Relaxed structures from a DFT study of the aqueous cleavage of the Si-O bond of Si(OH)3-OHf(OH)3 (a cluster model of a silicate of Hf) by acid hydrolysis with H3O⁺; 3 further explicit waters

They can include metastable forms and fragments. Learned potentials proposed many of the starting structures.

The reactants' complex (15 H, 1 Hf, 11 O and 1 Si atoms, charge +1, singlet), relaxed in B3LYP-D4 in a continuum of water:
28
pbc="F F F"
O 0.357 0.068 -1.579
Hf -0.956 -1.097 -0.115
O -2.398 -2.061 0.765
O 0.488 -2.507 -0.228
O -0.136 -0.043 1.381
Si 0.966 0.892 2.082
O 0.798 1.015 3.711
O 2.488 0.376 1.783
O 0.703 2.425 1.513
O 2.669 -0.969 -0.58
O -1.82 -1.746 -2.119
O -0.457 2.583 -0.947
O -2.297 0.714 -0.483
H 1.312 -0.119 -1.414
H -3.18 -2.522 1.081
H 0.366 -3.425 -0.508
H 1.07 0.263 4.259
H 2.647 -0.102 0.93
H 1.274 3.142 1.828
H 2.046 -1.733 -0.459
H -0.019 2.701 -0.069
H 3.477 -1.322 -0.982
H -2.769 -1.947 -2.182
H -1.583 -1.262 -2.927
H 0.231 1.047 -1.529
H -0.494 3.454 -1.37
H -2.997 0.634 -1.151
H -1.785 1.542 -0.693

The products' complex (15 H, 1 Hf, 11 O and 1 Si atoms, charge +1, singlet), relaxed in B3LYP-D4 in a continuum of water:
28
pbc="F F F"
O 1.264 3.184 -0.069
Hf 0.709 1.317 -0.063
O 1.971 1.036 1.818
O 2.727 0.795 -1.067
O 0.701 -0.925 0.076
Si -2.845 -1.07 -0.947
O -1.568 -2.129 -0.815
O -2.579 -0.022 -2.163
O -2.961 -0.377 0.518
O -4.235 -1.83 -1.339
O -1.006 1.362 1.006
O 1.768 -1.574 2.49
O -0.202 1.142 -1.87
H 1.756 4 0.06
H 2.869 1.404 1.826
H 2.81 -0.071 -1.501
H -1.343 -2.668 -1.59
H -1.699 0.454 -2.122
H -2.246 0.279 0.764
H 2.023 0.124 2.205
H 1.191 -1.813 3.234
H 1.017 -1.343 0.913
H -1.351 2.165 1.424
H -4.605 -2.484 -0.727
H -0.1 -1.422 -0.236
H 3.114 1.445 -1.677
H 0.281 1.18 -2.708
H 2.539 -2.16 2.56

An intermediate (15 H, 1 Hf, 11 O and 1 Si atoms, charge +1, singlet), relaxed in B3LYP-D4 in a continuum of water:
28
pbc="F F F"
O -0.919 -1.428 0.969
Hf -0.974 -1.126 -1.304
O -1.93 -2.777 -1.627
O -0.546 -0.617 -3.181
O 0.217 0.798 -0.675
Si 0.366 1.753 0.738
O -0.051 0.894 2.119
O 2.056 1.467 0.79
O 0.525 3.398 0.754
O 2.757 -1.139 0.706
O 1.025 -2.061 -0.996
O -1.53 2.006 0.494
O -2.522 0.164 -0.872
H -0.408 -2.185 1.297
H -2.407 -3.607 -1.711
H -0.091 0.178 -3.492
H 0.711 0.631 2.659
H 2.602 2.135 1.228
H -0.289 3.917 0.675
H 2.644 -1.521 1.59
H -2.036 1.267 -0.052
H 1.078 0.719 -1.121
H 1.694 -1.712 -0.315
H 1.525 -2.317 -1.788
H -0.666 -0.656 1.537
H -2.037 2.168 1.306
H -3.364 -0.18 -0.54
H 2.571 -0.17 0.811

An intermediate (15 H, 1 Hf, 11 O and 1 Si atoms, charge +1, singlet), relaxed in B3LYP-D4 in a continuum of water:
28
pbc="F F F"
O -3.345 0.292 -0.497
Hf -1.559 1.046 -0.49
O 0.562 1.786 -0.206
O -1.592 1.375 1.684
O -0.477 -0.81 -0.069
Si 1.156 -1.641 -0.336
O 2.678 -2.382 -0.679
O 0.923 -1.305 -1.975
O 1.81 -0.39 0.625
O 0.468 -2.959 0.437
O -1.947 2.895 -1.101
O 0.421 0.309 2.92
O -0.908 0.424 -2.498
H -4.208 -0.117 -0.382
H 0.734 2.639 0.22
H -2.413 1.171 2.161
H 3.147 -2.769 0.074
H 1.667 -1.54 -2.549
H 2.778 -0.404 0.685
H 1.183 1.112 0.184
H -1.057 -1.409 0.428
H 0.952 0.932 3.44
H -1.357 3.626 -1.329
H 1.029 -3.747 0.464
H 0.998 0.032 2.168
H -0.817 0.989 2.222
H -0.159 -0.258 -2.453
H -0.668 1.102 -3.149
